Relaxed structures from a DFT study of CH3N(CH2)CH3 adsorbed on Al/Sc-terminated Al3Sc(111)

They can include metastable forms and reference structures, such as a clean host or a free molecule. Learned potentials proposed many of the starting structures, and made any amorphous part.

A slab (Al48C3H8NSc16), relaxed in rev-vdW-DF2 with the first 32 atoms held:
76
Lattice="11.5808 0 0 -5.7904 10.0292 0 0 0 25" pbc="T T F"
Sc 0 0 6
Al 2.895 0 6
Sc 5.79 0 6
Al 8.686 0 6
Al -1.448 2.507 6
Al 1.448 2.507 6
Al 4.343 2.507 6
Al 7.238 2.507 6
Sc -2.895 5.015 6
Al 0 5.015 6
Sc 2.895 5.015 6
Al 5.79 5.015 6
Al -4.343 7.522 6
Al -1.448 7.522 6
Al 1.448 7.522 6
Al 4.343 7.522 6
Al 1.448 0.836 8.364
Al 4.343 0.836 8.364
Al 7.238 0.836 8.364
Al 10.133 0.836 8.364
Sc 0 3.343 8.364
Al 2.895 3.343 8.364
Sc 5.79 3.343 8.364
Al 8.686 3.343 8.364
Al -1.448 5.85 8.364
Al 1.448 5.85 8.364
Al 4.343 5.85 8.364
Al 7.238 5.85 8.364
Sc -2.895 8.358 8.364
Al 0 8.358 8.364
Sc 2.895 8.358 8.364
Al 5.79 8.358 8.364
Sc 2.886 1.668 10.71
Sc 8.688 1.671 10.726
Al 7.226 4.163 10.744
Sc -0.025 6.691 10.687
Al 1.454 9.194 10.75
Al 4.317 9.202 10.739
Al 0.005 1.726 10.772
Al 5.787 1.724 10.771
Al -1.421 4.164 10.761
Al 1.447 4.189 10.807
Al 4.333 4.174 10.774
Al -2.907 6.728 10.772
Al 2.887 6.721 10.836
Sc 5.772 6.691 10.752
Al -4.335 9.182 10.761
Al -1.492 9.182 10.764
Sc -0.001 0.008 13.042
Sc 5.778 0.02 13.049
Al 5.886 4.899 13.073
Sc -2.875 5.014 13.054
Al 1.375 7.597 13.098
Al 1.435 2.519 13.248
Al 4.37 2.514 13.175
Al -0.011 4.993 13.172
Al -4.333 7.554 13.241
Al 2.903 9.994 13.227
Al -1.415 2.526 13.251
Al 7.256 2.493 13.27
Sc 2.949 5.09 13.308
Al -1.475 7.541 13.259
Al 4.336 7.568 13.299
Al -2.912 10.018 13.252
C 3.945 6.584 15.204
N 3.163 5.367 15.552
H 4.976 6.482 15.58
H 3.489 7.466 15.684
H 4.894 4.167 15.791
H 1.35 6.444 15.78
C 3.962 4.395 16.324
C 1.941 5.689 16.316
H 3.389 3.464 16.438
H 1.331 4.781 16.424
H 4.204 4.808 17.322
H 2.209 6.08 17.316

A slab (Al48C3H8NSc16), relaxed in rev-vdW-DF2 with the first 32 atoms held:
76
Lattice="11.5808 0 0 -5.7904 10.0292 0 0 0 25" pbc="T T F"
Sc 0 0 6
Al 2.895 0 6
Sc 5.79 0 6
Al 8.686 0 6
Al -1.448 2.507 6
Al 1.448 2.507 6
Al 4.343 2.507 6
Al 7.238 2.507 6
Sc -2.895 5.015 6
Al 0 5.015 6
Sc 2.895 5.015 6
Al 5.79 5.015 6
Al -4.343 7.522 6
Al -1.448 7.522 6
Al 1.448 7.522 6
Al 4.343 7.522 6
Al 1.448 0.836 8.364
Al 4.343 0.836 8.364
Al 7.238 0.836 8.364
Al 10.133 0.836 8.364
Sc 0 3.343 8.364
Al 2.895 3.343 8.364
Sc 5.79 3.343 8.364
Al 8.686 3.343 8.364
Al -1.448 5.85 8.364
Al 1.448 5.85 8.364
Al 4.343 5.85 8.364
Al 7.238 5.85 8.364
Sc -2.895 8.358 8.364
Al 0 8.358 8.364
Sc 2.895 8.358 8.364
Al 5.79 8.358 8.364
Al 5.796 1.688 10.729
Sc 8.674 1.673 10.747
Sc -0.003 6.697 10.714
Sc 5.797 6.705 10.709
Al -4.326 9.195 10.74
Al -1.472 9.198 10.747
Al 4.301 9.174 10.75
Al -0.019 1.701 10.752
Sc 2.878 1.708 10.82
Al -1.422 4.165 10.764
Al 1.417 4.186 10.753
Al 4.383 4.166 10.782
Al 7.217 4.176 10.769
Al -2.892 6.741 10.771
Al 2.901 6.714 10.766
Al 1.475 9.174 10.758
Sc 5.793 0 13.034
Sc -2.872 5.016 13.043
Sc 2.928 4.986 13.05
Sc 5.766 9.997 13.013
Al -2.899 9.956 13.142
Al 0.017 4.994 13.161
Al 5.851 5.051 13.177
Al 1.469 7.527 13.249
Al 2.882 9.976 13.245
Al 4.403 2.548 13.279
Al 7.205 2.525 13.257
Al 10.137 2.489 13.258
Al -4.311 7.531 13.258
Al -1.447 7.525 13.259
Al 4.326 7.509 13.255
Al 1.312 2.478 13.435
C 3.399 3.432 15.011
H 3.249 4.53 15.171
N 2.124 2.737 15.42
H 3.133 0.876 15.583
H 4.191 3.207 15.752
H 1.05 4.528 15.79
C 2.424 1.49 16.157
H 1.497 0.92 16.308
C 1.284 3.583 16.3
H 0.342 3.057 16.513
H 2.876 1.732 17.136
H 1.815 3.792 17.245
